Relaxed surfaces of AlMn4B5 (Cmcm)

Miller indices refer to the conventional cell with roughly a = 2.9 Å, b = 40.3 Å, c = 3.0 Å. A slab's termination, or an adsorbate's site, needn't be the most stable one. Unless it was free, the lattice is the bulk crystal's, which may come from another functional.

A (010) slab with Al4B4Mn4 beyond the crystal's formula (Al8B24Mn20), relaxed in r2SCAN:
52
Lattice="2.9778 0 0 0 5.9103 0 0 0 39.9499" pbc="T T F"
Al 0.744 2.939 7.127
Al 0.744 5.894 7.127
Mn 2.233 1.461 8.696
Mn 2.233 4.417 8.696
B 0.744 2.939 9.428
B 0.744 5.894 9.428
B 2.233 2.939 10.347
B 2.233 5.895 10.347
Mn 0.744 1.462 11.055
Mn 0.744 4.417 11.055
Al 2.233 2.939 12.639
Al 2.233 5.894 12.639
Mn 0.744 1.464 14.261
Mn 0.744 4.419 14.261
B 2.233 2.938 14.918
B 2.233 5.893 14.918
B 0.744 2.938 15.839
B 0.744 5.893 15.839
Mn 2.233 1.452 16.713
Mn 2.233 4.407 16.713
B 0.744 2.945 17.581
B 0.744 5.901 17.581
B 2.233 2.939 18.522
B 2.233 5.895 18.522
Mn 0.744 1.462 19.157
Mn 0.744 4.417 19.157
Mn 2.233 2.934 20.793
Mn 2.233 5.889 20.793
B 0.744 1.456 21.428
B 0.744 4.411 21.428
B 2.233 1.45 22.369
B 2.233 4.406 22.369
Mn 0.744 2.943 23.236
Mn 0.744 5.899 23.236
B 2.233 1.458 24.111
B 2.233 4.413 24.111
B 0.744 1.457 25.032
B 0.744 4.413 25.032
Mn 2.233 2.932 25.688
Mn 2.233 5.887 25.688
Al 0.744 1.456 27.311
Al 0.744 4.412 27.311
Mn 2.233 2.934 28.895
Mn 2.233 5.889 28.895
B 0.744 1.456 29.603
B 0.744 4.412 29.603
B 2.233 1.457 30.522
B 2.233 4.412 30.522
Mn 0.744 2.934 31.254
Mn 0.744 5.889 31.254
Al 2.233 1.457 32.823
Al 2.233 4.412 32.823

A (010) slab with Al7B3Mn2 beyond the crystal's formula (Al16B48Mn38), relaxed in r2SCAN:
102
Lattice="5.9556 0 0 2.9778 5.9103 0 0 0 39.9499" pbc="T T F"
Al 2.345 3.049 7.23
Al 5.1 3.049 7.229
Al 5.1 5.848 7.229
Al 8.301 5.848 7.23
Mn 3.722 1.483 8.719
Mn 6.7 1.503 8.72
Mn 6.7 4.449 8.678
B 2.245 0.023 9.459
B 5.199 0.023 9.459
B 2.221 2.964 9.459
B 5.223 2.964 9.459
B 3.722 3.002 10.292
B 3.722 5.895 10.293
B 6.7 2.988 10.368
B 6.7 5.909 10.368
Mn 2.269 4.448 11.006
Mn 5.176 4.448 11.006
Mn 2.233 1.493 11.091
Mn 5.211 1.494 11.091
Al 0.744 0.003 12.631
Al 3.722 2.984 12.631
Al 6.7 2.989 12.636
Al 6.7 5.908 12.636
Mn 2.233 1.491 14.257
Mn 5.211 1.491 14.257
Mn 5.211 4.446 14.268
Mn 8.189 4.446 14.268
B 0.744 0.019 14.915
B 3.722 0.017 14.919
B 3.722 2.97 14.915
B 6.7 2.971 14.919
B 2.232 0.017 15.839
B 5.212 0.017 15.839
B 2.234 2.972 15.838
B 5.21 2.971 15.838
Mn 3.722 1.5 16.715
Mn 6.7 1.5 16.715
Mn 3.722 4.455 16.716
Mn 6.7 4.455 16.711
B 2.233 0.009 17.58
B 5.211 0.009 17.58
B 2.233 2.964 17.58
B 5.211 2.964 17.58
B 0.744 0.015 18.52
B 3.722 0.014 18.52
B 3.722 2.971 18.521
B 6.7 2.972 18.521
Mn 2.232 1.493 19.157
Mn 5.211 1.493 19.157
Mn 5.211 4.449 19.157
Mn 8.188 4.449 19.157
Mn 0.745 0.022 20.793
Mn 3.721 0.022 20.793
Mn 3.722 2.976 20.793
Mn 6.699 2.977 20.793
B 2.233 1.5 21.43
B 5.211 1.501 21.43
B 5.211 4.453 21.43
B 8.188 4.455 21.429
B 3.722 1.506 22.371
B 6.7 1.506 22.37
B 3.722 4.461 22.37
B 6.7 4.461 22.37
Mn 2.233 0.015 23.235
Mn 5.211 0.015 23.235
Mn 2.233 2.971 23.234
Mn 5.211 2.971 23.239
B 3.721 1.499 24.112
B 6.7 1.499 24.112
B 3.721 4.454 24.112
B 6.7 4.455 24.112
B 2.233 1.496 25.035
B 5.21 1.499 25.032
B 5.211 4.455 25.032
B 8.188 4.456 25.035
Mn 0.744 0.024 25.693
Mn 3.722 0.024 25.693
Mn 3.722 2.98 25.682
Mn 6.699 2.98 25.682
Al 2.233 1.513 27.319
Al 5.21 1.518 27.314
Al 5.21 4.437 27.314
Al 8.188 4.442 27.319
Mn 0.744 0.022 28.859
Mn 3.722 0.022 28.859
Mn 3.686 2.978 28.944
Mn 6.735 2.978 28.944
B 5.21 1.517 29.583
B 5.21 4.438 29.582
B 2.233 1.531 29.658
B 2.233 4.424 29.658
B 3.733 1.492 30.491
B 6.687 1.492 30.491
B 3.734 4.463 30.491
B 6.687 4.462 30.491
Mn 2.233 0.012 31.231
Mn 5.211 0.032 31.231
Mn 5.21 2.978 31.272
Al 0.855 1.578 32.721
Al 3.611 1.578 32.721
Al 3.611 4.377 32.721
Al 6.811 4.377 32.721

A (010) slab with Al5B3Mn4 beyond the crystal's formula (Al14B48Mn40), relaxed in r2SCAN:
102
Lattice="2.9778 0 0 0 11.8207 0 0 0 39.9499" pbc="T T F"
Al 0.744 0.095 7.121
Al 0.744 5.787 7.122
Al 0.744 2.937 7.172
Mn 2.233 7.341 8.645
Mn 2.233 10.359 8.645
Mn 2.233 1.485 8.754
Mn 2.233 4.394 8.752
B 0.744 8.85 9.346
B 0.744 0.016 9.425
B 0.744 5.862 9.425
B 0.744 2.94 9.476
B 2.233 8.85 10.276
B 2.233 2.94 10.406
B 2.233 5.883 10.356
B 2.233 11.817 10.357
Mn 0.744 7.379 11.008
Mn 0.744 10.32 11.008
Mn 0.744 1.459 11.095
Mn 0.744 4.421 11.094
Al 2.233 5.91 12.645
Al 2.233 8.849 12.618
Al 2.233 11.789 12.644
Al 2.233 2.94 12.667
Mn 0.744 1.457 14.268
Mn 0.744 4.427 14.269
Mn 0.744 7.382 14.261
Mn 0.744 10.321 14.26
B 2.233 2.938 14.929
B 2.233 5.902 14.924
B 2.233 8.848 14.916
B 2.233 11.795 14.922
B 0.744 2.938 15.845
B 0.744 5.903 15.842
B 0.744 8.848 15.837
B 0.744 11.794 15.84
Mn 2.233 1.45 16.717
Mn 2.233 4.412 16.718
Mn 2.233 7.369 16.716
Mn 2.233 10.316 16.714
B 0.744 2.945 17.586
B 0.744 5.906 17.585
B 0.744 8.856 17.582
B 0.744 11.804 17.583
B 2.233 2.939 18.525
B 2.233 5.897 18.524
B 2.233 8.847 18.52
B 2.233 11.799 18.522
Mn 0.744 1.458 19.159
Mn 0.744 4.417 19.16
Mn 0.744 7.373 19.162
Mn 0.744 10.324 19.161
Mn 2.233 2.931 20.794
Mn 2.233 5.887 20.796
Mn 2.233 8.846 20.797
Mn 2.233 11.8 20.795
B 0.744 1.456 21.436
B 0.744 4.407 21.433
B 0.744 7.365 21.431
B 0.744 10.326 21.434
B 2.233 1.448 22.374
B 2.233 4.398 22.372
B 2.233 7.359 22.371
B 2.233 10.32 22.374
Mn 0.744 2.935 23.24
Mn 0.744 5.892 23.238
Mn 0.744 8.854 23.239
Mn 0.744 11.809 23.242
B 2.233 1.456 24.119
B 2.233 4.401 24.114
B 2.233 7.365 24.111
B 2.233 10.331 24.116
B 0.744 1.456 25.041
B 0.744 4.402 25.032
B 0.744 7.366 25.028
B 0.744 10.33 25.034
Mn 2.233 2.922 25.695
Mn 2.233 5.877 25.688
Mn 2.233 8.847 25.688
Mn 2.233 11.804 25.696
Al 0.744 1.455 27.338
Al 0.744 4.394 27.311
Al 0.744 7.364 27.289
Al 0.744 10.335 27.312
Mn 2.233 2.925 28.948
Mn 2.233 5.883 28.862
Mn 2.233 8.845 28.861
Mn 2.233 11.804 28.948
B 0.744 7.364 29.55
B 0.744 4.421 29.6
B 0.744 10.308 29.6
B 0.744 1.454 29.681
B 2.233 4.442 30.531
B 2.233 7.365 30.48
B 2.233 10.288 30.531
B 2.233 1.454 30.61
Mn 0.744 5.91 31.204
Mn 0.744 8.82 31.202
Mn 0.744 2.964 31.312
Mn 0.744 11.765 31.311
Al 2.233 4.518 32.834
Al 2.233 7.366 32.784
Al 2.233 10.21 32.835
